Relaxed structures from a DFT study of the etch step (*Ge)(*GeH)(*Si)Si(OH) + H2O(g) + H2O(g) → (*Ge)(*Si)Si(OH)2 + *GeH2 + H2O(g) (H2O breaking the Si-Ge dimer bond, with a second H2O as the proton's relay) on Si0.5Ge0.5(100), with OH on each dimer's Si and H on its Ge, on alternate sides of the row

They can include metastable forms, forms that only their symmetry keeps from distorting, and reference structures, such as a clean host or a free molecule. Many lattices were held, and may come from another functional. Learned potentials proposed many of the starting structures, and made any amorphous part.

A slab (28 Ge, 28 H, 6 O and 28 Si atoms), relaxed in r2SCAN+rVV10 with the first 32 atoms held:
90
Lattice="11.0667 0 0 0 11.0667 0 0 0 27.5" pbc="T T F"
H 3.598 0.842 6.015
H 9.121 0.841 6.005
H 4.704 1.916 6.021
H 10.257 1.954 6.036
H 0.807 3.582 6.037
H 6.372 3.599 6.017
H 1.93 4.685 6.029
H 7.483 4.721 6.046
H 9.133 6.326 6.044
H 3.584 6.371 6
H 4.724 7.489 6.036
H 10.237 7.505 6.044
H 0.831 9.102 6.049
H 6.342 9.119 6.042
H 1.928 10.234 6.017
H 7.467 10.225 6.018
Ge 2.767 0 6.959
Ge 8.3 0 6.959
Si 0 2.767 6.959
Ge 5.533 2.767 6.959
Ge 2.767 5.533 6.959
Si 8.3 5.533 6.959
Si 0 8.3 6.959
Si 5.533 8.3 6.959
Si 1.383 1.383 8.343
Ge 6.917 1.383 8.343
Si 4.15 4.15 8.343
Ge 9.683 4.15 8.343
Si 1.383 6.917 8.343
Si 6.917 6.917 8.343
Ge 4.15 9.683 8.343
Ge 9.683 9.683 8.343
Si 2.714 2.812 9.675
Si 0.046 5.517 9.708
Ge 5.542 5.528 9.725
Ge 2.763 8.272 9.745
Si 8.252 8.301 9.694
Si 5.543 11.052 9.717
Ge 0.002 0.047 9.762
Ge 8.337 2.741 9.789
Ge 4.108 1.391 10.99
Ge 9.652 6.893 11.007
Si 1.356 4.13 11.138
Si 6.946 4.162 11.073
Si 1.41 9.706 11.054
Si 9.722 1.404 11.23
Ge 4.17 6.907 11.228
Ge 6.898 9.67 11.171
Ge 5.539 2.775 12.368
Si 8.271 5.533 12.404
Ge 11.055 8.339 12.358
Si 2.769 11.054 12.374
Ge 8.339 0.003 12.624
Si 0.03 2.767 12.591
Ge 2.757 5.453 12.618
Si 5.545 8.297 12.651
Si 1.454 1.296 13.828
Si 4.087 9.758 13.848
Ge 6.825 1.429 13.934
Ge 9.605 4.203 13.916
Si 6.981 6.84 13.878
Ge 1.314 6.984 13.896
Si 9.784 9.637 13.904
Ge 4.288 4.083 13.98
Si 4.995 0.433 15.121
Ge 3.268 2.18 15.137
Si 10.54 6.072 15.093
Ge 8.806 7.815 15.102
Ge 2.252 8.889 15.134
Si 0.5 10.606 15.09
Ge 7.653 3.357 15.188
Si 5.914 5.327 15.356
H 3.898 6.32 15.663
O 4.696 6.188 16.187
H 2.84 2.506 16.591
H 8.162 2.808 16.571
H 8.429 8.165 16.565
H 2.631 8.526 16.593
O 5.381 10.942 16.64
O 10.974 5.648 16.681
O 0.162 10.979 16.676
H 10.507 0.535 16.812
O 6.739 5.585 17.038
H 0.637 6.158 17.049
H 5.671 0.54 17.271
H 7.668 5.338 17.436
H 6.279 6.262 17.551
H 9.706 5.241 17.681
H 8.896 3.971 18.032
O 8.885 4.931 18.143

A slab (28 Ge, 28 H, 6 O and 28 Si atoms), relaxed in r2SCAN+rVV10 with the first 32 atoms held:
90
Lattice="11.0667 0 0 0 11.0667 0 0 0 27.5" pbc="T T F"
H 3.598 0.842 6.015
H 9.121 0.841 6.005
H 4.704 1.916 6.021
H 10.257 1.954 6.036
H 0.807 3.582 6.037
H 6.372 3.599 6.017
H 1.93 4.685 6.029
H 7.483 4.721 6.046
H 9.133 6.326 6.044
H 3.584 6.371 6
H 4.724 7.489 6.036
H 10.237 7.505 6.044
H 0.831 9.102 6.049
H 6.342 9.119 6.042
H 1.928 10.234 6.017
H 7.467 10.225 6.018
Ge 2.767 0 6.959
Ge 8.3 0 6.959
Si 0 2.767 6.959
Ge 5.533 2.767 6.959
Ge 2.767 5.533 6.959
Si 8.3 5.533 6.959
Si 0 8.3 6.959
Si 5.533 8.3 6.959
Si 1.383 1.383 8.343
Ge 6.917 1.383 8.343
Si 4.15 4.15 8.343
Ge 9.683 4.15 8.343
Si 1.383 6.917 8.343
Si 6.917 6.917 8.343
Ge 4.15 9.683 8.343
Ge 9.683 9.683 8.343
Si 5.539 0 9.716
Si 2.741 2.802 9.676
Si 0.037 5.521 9.705
Ge 5.533 5.533 9.727
Ge 2.754 8.279 9.743
Si 8.263 8.28 9.689
Ge 11.065 0.046 9.764
Ge 8.335 2.74 9.793
Ge 4.144 1.415 11.04
Ge 9.64 6.873 11.039
Si 1.369 4.131 11.093
Si 6.933 4.162 11.073
Si 1.4 9.704 11.064
Ge 6.899 9.662 11.121
Si 9.717 1.4 11.235
Ge 4.155 6.918 11.226
Si 2.763 0.002 12.371
Si 8.226 5.512 12.436
Ge 11.044 8.332 12.377
Si 0.065 2.783 12.545
Ge 5.565 2.828 12.459
Ge 2.707 5.475 12.595
Si 5.538 8.335 12.61
Ge 8.316 11.03 12.591
Si 1.443 1.3 13.824
Si 4.076 9.77 13.833
Ge 9.668 4.213 13.87
Si 6.941 6.889 13.857
Ge 1.298 6.985 13.928
Si 9.768 9.635 13.91
Ge 6.837 1.373 13.951
Ge 4.177 4.116 13.99
Si 4.976 0.429 15.139
Si 10.519 6.068 15.128
Ge 8.782 7.812 15.113
Ge 2.254 8.886 15.127
Si 0.506 10.597 15.086
Ge 3.243 2.179 15.161
Ge 8.54 2.534 15.236
H 9.646 1.447 15.334
Si 5.553 5.593 15.259
O 4.494 6.597 16.038
O 6.406 4.651 16.279
H 4.836 7.409 16.428
H 2.812 2.496 16.613
H 8.389 8.162 16.568
H 2.615 8.581 16.598
H 8.247 2.887 16.695
O 10.839 5.591 16.713
O 0.234 10.937 16.69
O 5.331 10.91 16.655
H 10.637 0.554 16.845
H 7.125 5.016 16.849
H 0.538 6.007 17.123
H 5.645 0.487 17.297
H 9.267 5.485 17.634
O 8.355 5.439 17.985
H 8.37 4.72 18.625

A slab (28 Ge, 28 H, 6 O and 28 Si atoms), relaxed in r2SCAN+rVV10 with the first 32 atoms held:
90
Lattice="11.0667 0 0 0 11.0667 0 0 0 27.5" pbc="T T F"
H 3.598 0.842 6.015
H 9.121 0.841 6.005
H 4.704 1.916 6.021
H 10.257 1.954 6.036
H 0.807 3.582 6.037
H 6.372 3.599 6.017
H 1.93 4.685 6.029
H 7.483 4.721 6.046
H 9.133 6.326 6.044
H 3.584 6.371 6
H 4.724 7.489 6.036
H 10.237 7.505 6.044
H 0.831 9.102 6.049
H 6.342 9.119 6.042
H 1.928 10.234 6.017
H 7.467 10.225 6.018
Ge 2.767 0 6.959
Ge 8.3 0 6.959
Si 0 2.767 6.959
Ge 5.533 2.767 6.959
Ge 2.767 5.533 6.959
Si 8.3 5.533 6.959
Si 0 8.3 6.959
Si 5.533 8.3 6.959
Si 1.383 1.383 8.343
Ge 6.917 1.383 8.343
Si 4.15 4.15 8.343
Ge 9.683 4.15 8.343
Si 1.383 6.917 8.343
Si 6.917 6.917 8.343
Ge 4.15 9.683 8.343
Ge 9.683 9.683 8.343
Si 2.722 2.813 9.676
Si 0.055 5.516 9.706
Ge 5.529 5.532 9.723
Ge 2.752 8.279 9.746
Si 8.255 8.304 9.689
Si 5.544 11.054 9.72
Ge 0.006 0.035 9.766
Ge 8.337 2.737 9.789
Ge 4.108 1.39 11
Ge 9.669 6.907 10.992
Si 1.373 4.134 11.14
Si 6.932 4.161 11.059
Si 1.397 9.692 11.08
Si 9.729 1.397 11.226
Ge 4.151 6.912 11.227
Ge 6.901 9.67 11.169
Si 8.274 5.542 12.347
Ge 5.534 2.786 12.387
Ge 11.058 8.312 12.406
Si 2.76 11.058 12.379
Si 0.05 2.763 12.572
Ge 2.722 5.496 12.65
Si 5.523 8.304 12.635
Ge 8.354 11.056 12.624
Si 1.452 1.298 13.843
Ge 9.651 4.242 13.826
Si 6.986 6.851 13.823
Si 4.066 9.753 13.845
Ge 6.843 1.417 13.927
Si 9.782 9.629 13.929
Ge 4.233 4.095 13.997
Ge 1.287 6.978 14.009
Si 5.029 0.4 15.114
Ge 3.301 2.146 15.143
Ge 7.815 3.3 15.136
Si 6.128 5.07 15.118
Ge 8.772 7.81 15.115
Si 0.469 10.647 15.138
Si 10.477 6.046 15.174
Ge 2.24 8.911 15.176
H 2.945 2.469 16.623
H 8.206 2.979 16.595
H 8.322 8.162 16.551
H 2.681 8.568 16.618
O 5.4 10.882 16.621
O 0.054 0.053 16.653
O 5.949 5.483 16.742
O 10.722 5.532 16.734
H 11.034 1.017 16.799
H 10.999 3.706 16.888
H 5.359 6.221 16.932
O 0.218 2.775 16.978
H 1.177 2.828 17.074
H 5.985 0.347 17.169
H 9.913 5.62 17.3
H 7.577 5.6 17.69
O 8.43 5.633 18.165
H 8.386 4.917 18.806

A slab (28 Ge, 28 H, 6 O and 28 Si atoms), relaxed in r2SCAN+rVV10 with the first 32 atoms held:
90
Lattice="11.0667 0 0 0 11.0667 0 0 0 27.5" pbc="T T F"
H 3.598 0.842 6.015
H 9.121 0.841 6.005
H 4.704 1.916 6.021
H 10.257 1.954 6.036
H 0.807 3.582 6.037
H 6.372 3.599 6.017
H 1.93 4.685 6.029
H 7.483 4.721 6.046
H 9.133 6.326 6.044
H 3.584 6.371 6
H 4.724 7.489 6.036
H 10.237 7.505 6.044
H 0.831 9.102 6.049
H 6.342 9.119 6.042
H 1.928 10.234 6.017
H 7.467 10.225 6.018
Ge 2.767 0 6.959
Ge 8.3 0 6.959
Si 0 2.767 6.959
Ge 5.533 2.767 6.959
Ge 2.767 5.533 6.959
Si 8.3 5.533 6.959
Si 0 8.3 6.959
Si 5.533 8.3 6.959
Si 1.383 1.383 8.343
Ge 6.917 1.383 8.343
Si 4.15 4.15 8.343
Ge 9.683 4.15 8.343
Si 1.383 6.917 8.343
Si 6.917 6.917 8.343
Ge 4.15 9.683 8.343
Ge 9.683 9.683 8.343
Si 2.72 2.812 9.672
Si 0.054 5.516 9.706
Ge 5.53 5.533 9.726
Ge 2.751 8.28 9.746
Si 8.256 8.303 9.687
Si 5.546 11.053 9.719
Ge 0.003 0.039 9.766
Ge 8.333 2.739 9.791
Ge 4.108 1.391 10.994
Ge 9.669 6.908 10.993
Si 1.368 4.129 11.135
Si 6.931 4.162 11.066
Si 1.397 9.695 11.076
Si 9.721 1.396 11.229
Ge 4.154 6.917 11.227
Ge 6.906 9.67 11.168
Ge 5.523 2.787 12.387
Si 8.277 5.544 12.354
Ge 11.053 8.322 12.402
Si 2.764 11.058 12.373
Si 0.045 2.758 12.571
Ge 2.722 5.493 12.633
Si 5.53 8.31 12.635
Ge 8.351 11.054 12.634
Si 1.45 1.29 13.831
Ge 9.655 4.243 13.836
Si 6.987 6.856 13.828
Si 4.075 9.76 13.843
Ge 6.82 1.411 13.929
Si 9.787 9.631 13.946
Ge 4.211 4.09 13.993
Ge 1.292 6.975 13.979
Si 4.996 0.421 15.129
Ge 7.784 3.313 15.107
Si 6.102 5.079 15.107
Ge 8.785 7.798 15.12
Si 0.504 10.627 15.137
Ge 3.259 2.161 15.163
Si 10.51 6.045 15.173
Ge 2.258 8.888 15.153
H 2.835 2.49 16.614
H 8.113 3.001 16.591
H 8.333 8.159 16.556
H 2.693 8.539 16.596
O 5.371 10.907 16.639
O 0.167 0.013 16.677
O 5.94 5.463 16.74
O 10.833 5.559 16.726
H 0.175 0.978 16.851
H 0.154 3.605 16.93
O 10.9 2.689 16.985
H 9.94 2.786 17.012
H 5.307 6.158 16.952
H 5.762 0.462 17.26
H 10.017 5.539 17.282
H 7.616 5.474 17.677
O 8.484 5.471 18.125
H 8.438 6.196 18.757

A slab (28 Ge, 28 H, 6 O and 28 Si atoms), relaxed in r2SCAN+rVV10 with the first 32 atoms held:
90
Lattice="11.0667 0 0 0 11.0667 0 0 0 27.5" pbc="T T F"
H 3.598 0.842 6.015
H 9.121 0.841 6.005
H 4.704 1.916 6.021
H 10.257 1.954 6.036
H 0.807 3.582 6.037
H 6.372 3.599 6.017
H 1.93 4.685 6.029
H 7.483 4.721 6.046
H 9.133 6.326 6.044
H 3.584 6.371 6
H 4.724 7.489 6.036
H 10.237 7.505 6.044
H 0.831 9.102 6.049
H 6.342 9.119 6.042
H 1.928 10.234 6.017
H 7.467 10.225 6.018
Ge 2.767 0 6.959
Ge 8.3 0 6.959
Si 0 2.767 6.959
Ge 5.533 2.767 6.959
Ge 2.767 5.533 6.959
Si 8.3 5.533 6.959
Si 0 8.3 6.959
Si 5.533 8.3 6.959
Si 1.383 1.383 8.343
Ge 6.917 1.383 8.343
Si 4.15 4.15 8.343
Ge 9.683 4.15 8.343
Si 1.383 6.917 8.343
Si 6.917 6.917 8.343
Ge 4.15 9.683 8.343
Ge 9.683 9.683 8.343
Si 2.718 2.812 9.671
Si 0.055 5.514 9.707
Ge 5.536 5.532 9.726
Ge 2.755 8.277 9.748
Si 8.256 8.298 9.687
Si 5.545 11.051 9.72
Ge 0.003 0.042 9.763
Ge 8.333 2.74 9.792
Ge 4.106 1.393 10.991
Ge 9.663 6.899 10.996
Si 1.373 4.131 11.138
Si 6.936 4.163 11.074
Si 1.398 9.698 11.069
Si 9.722 1.398 11.227
Ge 4.161 6.912 11.23
Ge 6.901 9.658 11.166
Ge 5.513 2.793 12.384
Si 8.287 5.533 12.377
Ge 11.052 8.323 12.385
Si 2.769 11.052 12.371
Si 0.043 2.765 12.571
Ge 2.734 5.489 12.639
Si 5.534 8.297 12.649
Ge 8.338 11.053 12.616
Si 1.461 1.302 13.821
Si 4.077 9.759 13.849
Ge 6.814 1.409 13.903
Ge 9.666 4.233 13.873
Si 6.986 6.835 13.854
Si 9.763 9.618 13.921
Ge 4.225 4.094 14.014
Ge 1.29 6.98 13.954
Si 5.007 0.421 15.125
Ge 7.803 3.26 15.118
Si 6.137 5.041 15.149
Ge 8.796 7.78 15.125
Ge 2.246 8.889 15.143
Si 0.487 10.63 15.072
Ge 3.264 2.162 15.171
Si 10.543 6.053 15.188
O 0.104 0.172 16.587
H 2.816 2.484 16.617
H 8.133 2.86 16.565
H 8.364 8.157 16.564
H 2.648 8.556 16.599
O 5.406 10.908 16.628
O 10.956 5.673 16.731
O 6.008 5.377 16.782
H 5.446 6.113 17.046
H 5.798 0.463 17.249
H 10.883 2.034 17.222
H 0.131 3.555 17.2
H 10.839 10.608 17.234
H 10.171 5.539 17.33
O 10.647 2.884 17.625
H 7.968 5.028 17.852
H 9.145 4.047 18.125
O 8.862 4.975 18.22

A slab (28 Ge, 28 H, 6 O and 28 Si atoms), relaxed in r2SCAN+rVV10 with the first 32 atoms held:
90
Lattice="11.0667 0 0 0 11.0667 0 0 0 27.5" pbc="T T F"
H 3.598 0.842 6.015
H 9.121 0.841 6.005
H 4.704 1.916 6.021
H 10.257 1.954 6.036
H 0.807 3.582 6.037
H 6.372 3.599 6.017
H 1.93 4.685 6.029
H 7.483 4.721 6.046
H 9.133 6.326 6.044
H 3.584 6.371 6
H 4.724 7.489 6.036
H 10.237 7.505 6.044
H 0.831 9.102 6.049
H 6.342 9.119 6.042
H 1.928 10.234 6.017
H 7.467 10.225 6.018
Ge 2.767 0 6.959
Ge 8.3 0 6.959
Si 0 2.767 6.959
Ge 5.533 2.767 6.959
Ge 2.767 5.533 6.959
Si 8.3 5.533 6.959
Si 0 8.3 6.959
Si 5.533 8.3 6.959
Si 1.383 1.383 8.343
Ge 6.917 1.383 8.343
Si 4.15 4.15 8.343
Ge 9.683 4.15 8.343
Si 1.383 6.917 8.343
Si 6.917 6.917 8.343
Ge 4.15 9.683 8.343
Ge 9.683 9.683 8.343
Si 2.721 2.812 9.672
Si 0.054 5.516 9.705
Ge 5.53 5.534 9.726
Ge 2.752 8.279 9.746
Si 8.256 8.302 9.688
Si 5.547 11.053 9.719
Ge 0.003 0.038 9.766
Ge 8.333 2.738 9.791
Ge 4.109 1.392 10.994
Ge 9.67 6.907 10.994
Si 1.37 4.131 11.135
Si 6.932 4.162 11.066
Si 1.398 9.695 11.076
Si 9.721 1.395 11.228
Ge 4.154 6.916 11.229
Ge 6.903 9.666 11.167
Ge 5.523 2.79 12.386
Si 8.279 5.542 12.355
Ge 11.054 8.322 12.402
Si 2.767 11.056 12.373
Si 0.046 2.758 12.568
Ge 2.722 5.494 12.636
Si 5.53 8.308 12.639
Ge 8.348 11.05 12.631
Si 1.452 1.291 13.827
Ge 9.659 4.24 13.836
Si 6.989 6.852 13.831
Si 4.076 9.761 13.847
Ge 6.821 1.411 13.922
Si 9.784 9.629 13.944
Ge 4.212 4.09 13.996
Ge 1.294 6.981 13.981
Si 5.001 0.423 15.128
Ge 7.794 3.301 15.111
Si 6.112 5.07 15.109
Ge 8.788 7.793 15.122
Si 0.494 10.637 15.136
Ge 3.258 2.161 15.164
Si 10.514 6.043 15.172
Ge 2.253 8.898 15.159
H 2.827 2.492 16.612
H 8.114 2.981 16.592
H 8.337 8.151 16.558
H 2.687 8.547 16.601
O 5.389 10.912 16.635
O 0.133 0.034 16.665
O 5.956 5.455 16.743
O 10.841 5.552 16.722
H 0.138 0.999 16.85
H 0.147 3.588 16.98
H 5.337 6.162 16.956
H 5.829 0.455 17.235
O 10.894 2.69 17.173
H 9.94 2.807 17.268
H 10.027 5.525 17.28
H 7.627 5.432 17.682
O 8.495 5.388 18.126
H 8.445 6.03 18.841

A slab (28 Ge, 26 H, 5 O and 28 Si atoms), relaxed in r2SCAN+rVV10 with the first 32 atoms held:
87
Lattice="11.0667 0 0 0 11.0667 0 0 0 27.5" pbc="T T F"
H 3.598 0.842 6.015
H 9.121 0.841 6.005
H 4.704 1.916 6.021
H 10.257 1.954 6.036
H 0.807 3.582 6.037
H 6.372 3.599 6.017
H 1.93 4.685 6.029
H 7.483 4.721 6.046
H 9.133 6.326 6.044
H 3.584 6.371 6
H 4.724 7.489 6.036
H 10.237 7.505 6.044
H 0.831 9.102 6.049
H 6.342 9.119 6.042
H 1.928 10.234 6.017
H 7.467 10.225 6.018
Ge 2.767 0 6.959
Ge 8.3 0 6.959
Si 0 2.767 6.959
Ge 5.533 2.767 6.959
Ge 2.767 5.533 6.959
Si 8.3 5.533 6.959
Si 0 8.3 6.959
Si 5.533 8.3 6.959
Si 1.383 1.383 8.343
Ge 6.917 1.383 8.343
Si 4.15 4.15 8.343
Ge 9.683 4.15 8.343
Si 1.383 6.917 8.343
Si 6.917 6.917 8.343
Ge 4.15 9.683 8.343
Ge 9.683 9.683 8.343
Si 5.54 -0.001 9.719
Si 2.741 2.804 9.674
Si 0.037 5.523 9.706
Ge 5.532 5.533 9.727
Ge 2.755 8.277 9.746
Si 8.263 8.283 9.687
Ge 0.001 0.043 9.763
Ge 8.334 2.738 9.793
Ge 4.14 1.414 11.038
Ge 9.641 6.879 11.037
Si 1.375 4.136 11.092
Si 6.932 4.161 11.071
Si 1.396 9.699 11.066
Ge 6.901 9.661 11.125
Si 9.719 1.396 11.233
Ge 4.159 6.916 11.23
Si 8.23 5.511 12.426
Ge 11.045 8.326 12.388
Si 2.765 11.063 12.367
Si 0.068 2.783 12.534
Ge 5.564 2.825 12.457
Ge 2.707 5.479 12.602
Si 5.546 8.327 12.613
Ge 8.324 11.025 12.598
Si 1.442 1.301 13.813
Ge 9.681 4.22 13.848
Si 4.077 9.762 13.826
Ge 6.841 1.371 13.944
Si 6.957 6.88 13.863
Ge 1.29 6.977 13.94
Si 9.759 9.62 13.925
Ge 4.184 4.113 13.999
Si 4.984 0.413 15.132
Ge 8.795 7.788 15.137
Ge 2.244 8.896 15.106
Si 0.49 10.608 15.069
Ge 3.248 2.165 15.156
Ge 8.505 2.595 15.226
Si 10.531 6.035 15.162
Si 5.489 5.672 15.275
H 9.551 1.569 15.684
O 4.35 6.708 15.864
H 6.995 4.495 16.514
H 4.652 7.372 16.495
H 2.808 2.462 16.614
H 7.997 3.178 16.564
O 6.22 5.064 16.612
H 8.376 8.154 16.581
H 2.585 8.636 16.593
O 5.325 10.88 16.644
O 0.08 10.988 16.637
O 10.862 5.465 16.683
H 0.67 0.531 17.092
H 5.769 0.405 17.259
H 0.265 6.058 17.278

A slab (28 Ge, 26 H, 5 O and 28 Si atoms), relaxed in r2SCAN+rVV10 with the first 32 atoms held:
87
Lattice="11.0667 0 0 0 11.0667 0 0 0 27.5" pbc="T T F"
H 3.598 0.842 6.015
H 9.121 0.841 6.005
H 4.704 1.916 6.021
H 10.257 1.954 6.036
H 0.807 3.582 6.037
H 6.372 3.599 6.017
H 1.93 4.685 6.029
H 7.483 4.721 6.046
H 9.133 6.326 6.044
H 3.584 6.371 6
H 4.724 7.489 6.036
H 10.237 7.505 6.044
H 0.831 9.102 6.049
H 6.342 9.119 6.042
H 1.928 10.234 6.017
H 7.467 10.225 6.018
Ge 2.767 0 6.959
Ge 8.3 0 6.959
Si 0 2.767 6.959
Ge 5.533 2.767 6.959
Ge 2.767 5.533 6.959
Si 8.3 5.533 6.959
Si 0 8.3 6.959
Si 5.533 8.3 6.959
Si 1.383 1.383 8.343
Ge 6.917 1.383 8.343
Si 4.15 4.15 8.343
Ge 9.683 4.15 8.343
Si 1.383 6.917 8.343
Si 6.917 6.917 8.343
Ge 4.15 9.683 8.343
Ge 9.683 9.683 8.343
Si 5.54 -0.001 9.719
Si 2.741 2.804 9.673
Si 0.037 5.523 9.705
Ge 5.531 5.534 9.727
Ge 2.754 8.278 9.746
Si 8.263 8.283 9.687
Ge 0.001 0.042 9.763
Ge 8.335 2.737 9.793
Ge 4.141 1.416 11.037
Ge 9.643 6.881 11.038
Si 1.374 4.136 11.091
Si 6.932 4.161 11.07
Si 1.397 9.699 11.067
Ge 6.901 9.66 11.125
Si 9.718 1.394 11.233
Ge 4.158 6.917 11.231
Si 8.231 5.513 12.425
Ge 11.046 8.327 12.39
Si 2.767 11.063 12.366
Si 0.068 2.782 12.531
Ge 5.566 2.825 12.457
Ge 2.707 5.479 12.601
Si 5.547 8.326 12.615
Ge 8.324 11.023 12.6
Si 1.443 1.301 13.809
Ge 9.682 4.22 13.843
Si 4.078 9.762 13.827
Ge 6.842 1.372 13.947
Si 6.959 6.879 13.864
Ge 1.291 6.978 13.943
Si 9.759 9.618 13.93
Ge 4.184 4.114 13.997
Si 4.981 0.415 15.133
Ge 8.798 7.784 15.142
Ge 2.245 8.897 15.11
Si 0.491 10.611 15.07
Ge 3.246 2.167 15.152
Ge 8.505 2.599 15.225
Si 10.534 6.028 15.16
Si 5.489 5.672 15.275
H 9.549 1.576 15.69
O 4.354 6.713 15.86
H 6.978 4.478 16.519
H 4.653 7.367 16.502
H 2.804 2.466 16.609
H 7.995 3.188 16.561
O 6.213 5.062 16.614
H 8.37 8.152 16.582
H 2.588 8.633 16.595
O 5.313 10.887 16.649
O 0.087 11.001 16.636
O 10.869 5.448 16.677
H 0.657 0.575 17.074
H 5.71 0.427 17.281
H 0.296 6.028 17.265

A slab (28 Ge, 26 H, 5 O and 28 Si atoms), relaxed in r2SCAN+rVV10 with the first 32 atoms held:
87
Lattice="11.0667 0 0 0 11.0667 0 0 0 27.5" pbc="T T F"
H 3.598 0.842 6.015
H 9.121 0.841 6.005
H 4.704 1.916 6.021
H 10.257 1.954 6.036
H 0.807 3.582 6.037
H 6.372 3.599 6.017
H 1.93 4.685 6.029
H 7.483 4.721 6.046
H 9.133 6.326 6.044
H 3.584 6.371 6
H 4.724 7.489 6.036
H 10.237 7.505 6.044
H 0.831 9.102 6.049
H 6.342 9.119 6.042
H 1.928 10.234 6.017
H 7.467 10.225 6.018
Ge 2.767 0 6.959
Ge 8.3 0 6.959
Si 0 2.767 6.959
Ge 5.533 2.767 6.959
Ge 2.767 5.533 6.959
Si 8.3 5.533 6.959
Si 0 8.3 6.959
Si 5.533 8.3 6.959
Si 1.383 1.383 8.343
Ge 6.917 1.383 8.343
Si 4.15 4.15 8.343
Ge 9.683 4.15 8.343
Si 1.383 6.917 8.343
Si 6.917 6.917 8.343
Ge 4.15 9.683 8.343
Ge 9.683 9.683 8.343
Si 2.742 2.801 9.674
Si 0.037 5.521 9.704
Ge 5.532 5.535 9.727
Ge 2.753 8.279 9.745
Si 8.263 8.281 9.688
Si 5.54 11.066 9.717
Ge 0.001 0.044 9.766
Ge 8.335 2.737 9.792
Ge 4.141 1.411 11.039
Ge 9.643 6.876 11.038
Si 1.368 4.129 11.089
Si 6.934 4.162 11.069
Si 1.401 9.702 11.07
Ge 6.903 9.663 11.121
Si 9.718 1.397 11.236
Ge 4.158 6.921 11.228
Si 8.239 5.503 12.428
Ge 11.043 8.329 12.385
Si 2.772 11.06 12.378
Si 0.063 2.784 12.542
Ge 5.569 2.822 12.451
Ge 2.699 5.48 12.586
Si 5.542 8.339 12.611
Ge 8.316 11.032 12.599
Si 1.438 1.296 13.816
Si 6.96 6.89 13.838
Si 4.089 9.767 13.847
Ge 9.67 4.207 13.872
Ge 1.287 6.974 13.933
Si 9.759 9.629 13.923
Ge 6.847 1.388 13.954
Ge 4.168 4.109 13.972
Si 4.993 0.432 15.142
Ge 3.245 2.168 15.146
Ge 8.791 7.794 15.124
Ge 2.253 8.888 15.106
Si 0.495 10.597 15.079
Si 5.517 5.644 15.21
Si 10.521 6.042 15.156
Ge 8.537 2.55 15.253
H 9.623 1.48 15.462
O 4.605 6.831 15.906
O 6.267 4.724 16.357
H 3.91 6.576 16.521
H 2.809 2.483 16.604
H 8.37 8.14 16.574
H 2.586 8.592 16.591
H 8.147 3.012 16.658
O 10.842 5.526 16.705
O 0.105 10.957 16.657
O 5.341 10.963 16.673
H 6.991 5.128 16.847
H 0.676 0.528 17.097
H 5.821 0.51 17.238
H 0.019 6.211 17.335

A slab (28 Ge, 26 H, 5 O and 28 Si atoms), relaxed in r2SCAN+rVV10 with the first 32 atoms held:
87
Lattice="11.0667 0 0 0 11.0667 0 0 0 27.5" pbc="T T F"
H 3.598 0.842 6.015
H 9.121 0.841 6.005
H 4.704 1.916 6.021
H 10.257 1.954 6.036
H 0.807 3.582 6.037
H 6.372 3.599 6.017
H 1.93 4.685 6.029
H 7.483 4.721 6.046
H 9.133 6.326 6.044
H 3.584 6.371 6
H 4.724 7.489 6.036
H 10.237 7.505 6.044
H 0.831 9.102 6.049
H 6.342 9.119 6.042
H 1.928 10.234 6.017
H 7.467 10.225 6.018
Ge 2.767 0 6.959
Ge 8.3 0 6.959
Si 0 2.767 6.959
Ge 5.533 2.767 6.959
Ge 2.767 5.533 6.959
Si 8.3 5.533 6.959
Si 0 8.3 6.959
Si 5.533 8.3 6.959
Si 1.383 1.383 8.343
Ge 6.917 1.383 8.343
Si 4.15 4.15 8.343
Ge 9.683 4.15 8.343
Si 1.383 6.917 8.343
Si 6.917 6.917 8.343
Ge 4.15 9.683 8.343
Ge 9.683 9.683 8.343
Si 5.539 -0.001 9.718
Si 2.74 2.804 9.674
Si 0.037 5.523 9.706
Ge 5.531 5.534 9.727
Ge 2.754 8.278 9.747
Si 8.263 8.283 9.687
Ge 0.001 0.043 9.763
Ge 8.335 2.738 9.793
Ge 4.139 1.414 11.036
Ge 9.641 6.88 11.037
Si 1.376 4.137 11.094
Si 6.932 4.162 11.069
Si 1.396 9.699 11.067
Ge 6.901 9.661 11.124
Si 9.72 1.396 11.233
Ge 4.158 6.915 11.23
Si 8.229 5.513 12.427
Ge 11.044 8.325 12.388
Si 2.764 11.063 12.368
Si 0.068 2.784 12.535
Ge 5.564 2.824 12.451
Ge 2.708 5.479 12.606
Si 5.544 8.328 12.612
Ge 8.325 11.024 12.595
Si 1.442 1.301 13.814
Ge 9.68 4.222 13.848
Si 4.077 9.762 13.826
Ge 6.841 1.372 13.938
Si 6.954 6.881 13.864
Ge 1.289 6.977 13.943
Si 9.757 9.62 13.925
Ge 4.186 4.107 13.998
Si 4.99 0.411 15.129
Ge 8.791 7.791 15.139
Ge 2.242 8.898 15.107
Si 0.487 10.609 15.069
Ge 3.251 2.159 15.156
Ge 8.499 2.599 15.223
Si 10.527 6.036 15.162
Si 5.484 5.671 15.273
H 9.542 1.574 15.689
O 4.34 6.704 15.858
H 6.985 4.494 16.517
H 4.637 7.36 16.499
H 2.812 2.462 16.613
H 7.984 3.184 16.558
O 6.215 5.07 16.614
H 8.374 8.156 16.582
H 2.587 8.642 16.594
O 5.343 10.878 16.639
O 0.076 10.993 16.635
O 10.853 5.464 16.684
H 0.653 0.554 17.082
H 5.827 0.39 17.236
H 0.223 6.067 17.293
